Relaxed structures from a DFT study of a single Al adatom at an A step (with a square microfacet), with Mn in every second site of its edge, of Al(111)

They can include metastable forms and reference structures, such as a clean host or a free molecule. Learned potentials proposed many of the starting structures, and made any amorphous part.

A clean slab (Al78Mn2, net moment 7.6 μB), relaxed in r2SCAN+rVV10 with the first 40 atoms held:
80
Lattice="11.284 0 0 0 11.6313 0 0 0 24.7" pbc="T T F"
Al 0 1.368 2
Al 2.821 1.368 2
Al 5.642 1.368 2
Al 8.463 1.368 2
Al 1.411 10.605 2.484
Al 4.231 10.605 2.484
Al 7.053 10.605 2.484
Al 9.874 10.605 2.484
Al 0 8.21 2.968
Al 2.821 8.21 2.968
Al 5.642 8.21 2.968
Al 8.463 8.21 2.968
Al 1.411 5.816 3.451
Al 4.231 5.816 3.451
Al 7.053 5.816 3.451
Al 9.874 5.816 3.451
Al 0 3.421 3.935
Al 2.821 3.421 3.935
Al 5.642 3.421 3.935
Al 8.463 3.421 3.935
Al 1.411 1.026 4.419
Al 4.231 1.026 4.419
Al 7.053 1.026 4.419
Al 9.874 1.026 4.419
Al 0 10.263 4.903
Al 2.821 10.263 4.903
Al 5.642 10.263 4.903
Al 8.463 10.263 4.903
Al 1.411 7.868 5.387
Al 4.231 7.868 5.387
Al 7.053 7.868 5.387
Al 9.874 7.868 5.387
Al 0 5.473 5.87
Al 2.821 5.473 5.87
Al 5.642 5.473 5.87
Al 8.463 5.473 5.87
Al 1.411 3.079 6.354
Al 4.231 3.079 6.354
Al 7.053 3.079 6.354
Al 9.874 3.079 6.354
Al 0.004 0.666 6.875
Al 2.817 0.666 6.875
Al 5.646 0.666 6.875
Al 8.459 0.666 6.875
Al 1.411 9.916 7.311
Al 4.231 9.921 7.325
Al 7.053 9.916 7.311
Al 9.874 9.921 7.325
Al 2.823 7.527 7.791
Al 5.64 7.527 7.791
Al 8.465 7.527 7.791
Al 11.282 7.527 7.791
Al 1.411 5.13 8.268
Al 4.231 5.116 8.28
Al 7.053 5.13 8.268
Al 9.874 5.116 8.28
Al 0.013 2.726 8.742
Al 2.808 2.726 8.742
Al 5.655 2.726 8.742
Al 8.451 2.726 8.742
Al 1.411 0.314 9.417
Al 4.231 0.322 9.409
Al 7.053 0.314 9.417
Al 9.874 0.322 9.409
Al 0.001 9.563 9.77
Al 2.82 9.563 9.77
Al 5.643 9.563 9.77
Al 8.462 9.563 9.77
Al 1.411 7.185 10.227
Al 4.231 7.215 10.215
Al 7.053 7.185 10.227
Al 9.874 7.215 10.215
Al 2.834 4.841 10.696
Al 5.629 4.841 10.696
Al 8.476 4.841 10.696
Al 11.271 4.841 10.696
Mn 4.231 2.568 10.973
Mn 9.874 2.568 10.973
Al 1.411 2.51 11.139
Al 7.053 2.51 11.139

A clean slab (Al78Mn2, net moment 6 μB), relaxed in PBEsol with the first 40 atoms held:
80
Lattice="11.3542 0 0 0 11.7036 0 0 0 24.8536" pbc="T T F"
Al 0 1.377 2.012
Al 2.839 1.377 2.012
Al 5.677 1.377 2.012
Al 8.516 1.377 2.012
Al 1.419 10.671 2.499
Al 4.258 10.671 2.499
Al 7.096 10.671 2.499
Al 9.935 10.671 2.499
Al 0 8.261 2.986
Al 2.839 8.261 2.986
Al 5.677 8.261 2.986
Al 8.516 8.261 2.986
Al 1.419 5.852 3.473
Al 4.258 5.852 3.473
Al 7.096 5.852 3.473
Al 9.935 5.852 3.473
Al 0 3.442 3.96
Al 2.839 3.442 3.96
Al 5.677 3.442 3.96
Al 8.516 3.442 3.96
Al 1.419 1.033 4.447
Al 4.258 1.033 4.447
Al 7.096 1.033 4.447
Al 9.935 1.033 4.447
Al 0 10.327 4.933
Al 2.839 10.327 4.933
Al 5.677 10.327 4.933
Al 8.516 10.327 4.933
Al 1.419 7.917 5.42
Al 4.258 7.917 5.42
Al 7.096 7.917 5.42
Al 9.935 7.917 5.42
Al 0 5.508 5.907
Al 2.839 5.508 5.907
Al 5.677 5.508 5.907
Al 8.516 5.508 5.907
Al 1.419 3.098 6.394
Al 4.258 3.098 6.394
Al 7.096 3.098 6.394
Al 9.935 3.098 6.394
Al 2.84 0.654 6.914
Al 5.675 0.654 6.914
Al 8.517 0.654 6.914
Al 11.352 0.654 6.914
Al 1.419 9.966 7.348
Al 7.096 9.966 7.348
Al 4.258 9.984 7.368
Al 9.935 9.984 7.368
Al 2.841 7.561 7.828
Al 5.675 7.561 7.828
Al 8.518 7.561 7.828
Al 11.352 7.561 7.828
Al 4.258 5.121 8.332
Al 9.935 5.121 8.332
Al 1.419 5.157 8.308
Al 7.096 5.157 8.308
Al 0.024 2.714 8.775
Al 2.814 2.714 8.775
Al 5.701 2.714 8.775
Al 8.491 2.714 8.775
Al 1.419 0.285 9.444
Al 7.096 0.285 9.444
Al 4.258 0.374 9.573
Al 9.935 0.374 9.573
Al 2.843 9.619 9.809
Al 5.673 9.619 9.809
Al 8.52 9.619 9.809
Al 11.35 9.619 9.809
Al 1.419 7.215 10.275
Al 4.258 7.241 10.253
Al 7.096 7.215 10.275
Al 9.935 7.241 10.253
Mn 4.258 2.714 10.834
Mn 9.935 2.714 10.834
Al 2.846 4.849 10.753
Al 5.67 4.849 10.753
Al 8.523 4.849 10.753
Al 11.347 4.849 10.753
Al 1.419 2.48 11.15
Al 7.096 2.48 11.15

A clean slab (Al78Mn2, net moment 6.8 μB), relaxed in RPBE with the first 40 atoms held:
80
Lattice="11.4993 0 0 0 11.8532 0 0 0 25.1713" pbc="T T F"
Al 0 1.395 2.038
Al 2.875 1.395 2.038
Al 5.75 1.395 2.038
Al 8.625 1.395 2.038
Al 1.437 10.807 2.531
Al 4.312 10.807 2.531
Al 7.187 10.807 2.531
Al 10.062 10.807 2.531
Al 0 8.367 3.024
Al 2.875 8.367 3.024
Al 5.75 8.367 3.024
Al 8.625 8.367 3.024
Al 1.437 5.927 3.517
Al 4.312 5.927 3.517
Al 7.187 5.927 3.517
Al 10.062 5.927 3.517
Al 0 3.486 4.01
Al 2.875 3.486 4.01
Al 5.75 3.486 4.01
Al 8.625 3.486 4.01
Al 1.437 1.046 4.503
Al 4.312 1.046 4.503
Al 7.187 1.046 4.503
Al 10.062 1.046 4.503
Al 0 10.459 4.996
Al 2.875 10.459 4.996
Al 5.75 10.459 4.996
Al 8.625 10.459 4.996
Al 1.437 8.018 5.489
Al 4.312 8.018 5.489
Al 7.187 8.018 5.489
Al 10.062 8.018 5.489
Al 0 5.578 5.982
Al 2.875 5.578 5.982
Al 5.75 5.578 5.982
Al 8.625 5.578 5.982
Al 1.437 3.138 6.475
Al 4.312 3.138 6.475
Al 7.187 3.138 6.475
Al 10.062 3.138 6.475
Al 0.001 0.665 7
Al 2.874 0.665 7
Al 5.751 0.665 7
Al 8.623 0.665 7
Al 1.437 10.097 7.439
Al 7.187 10.097 7.439
Al 4.312 10.107 7.455
Al 10.062 10.107 7.455
Al 2.876 7.656 7.919
Al 5.748 7.656 7.919
Al 8.626 7.656 7.919
Al 11.498 7.656 7.919
Al 1.437 5.214 8.412
Al 4.312 5.189 8.427
Al 7.187 5.214 8.412
Al 10.062 5.189 8.427
Al 0.02 2.746 8.893
Al 2.855 2.746 8.893
Al 5.77 2.746 8.893
Al 8.604 2.746 8.893
Al 1.437 0.289 9.581
Al 4.312 0.338 9.641
Al 7.187 0.289 9.581
Al 10.062 0.338 9.641
Al 2.877 9.73 9.926
Al 5.748 9.73 9.926
Al 8.626 9.73 9.926
Al 11.498 9.73 9.926
Al 1.437 7.303 10.395
Al 4.312 7.327 10.376
Al 7.187 7.303 10.395
Al 10.062 7.327 10.376
Al 2.882 4.914 10.878
Al 5.742 4.914 10.878
Al 8.632 4.914 10.878
Al 11.492 4.914 10.878
Mn 4.312 2.679 11.065
Mn 10.062 2.679 11.065
Al 1.437 2.522 11.317
Al 7.187 2.522 11.317
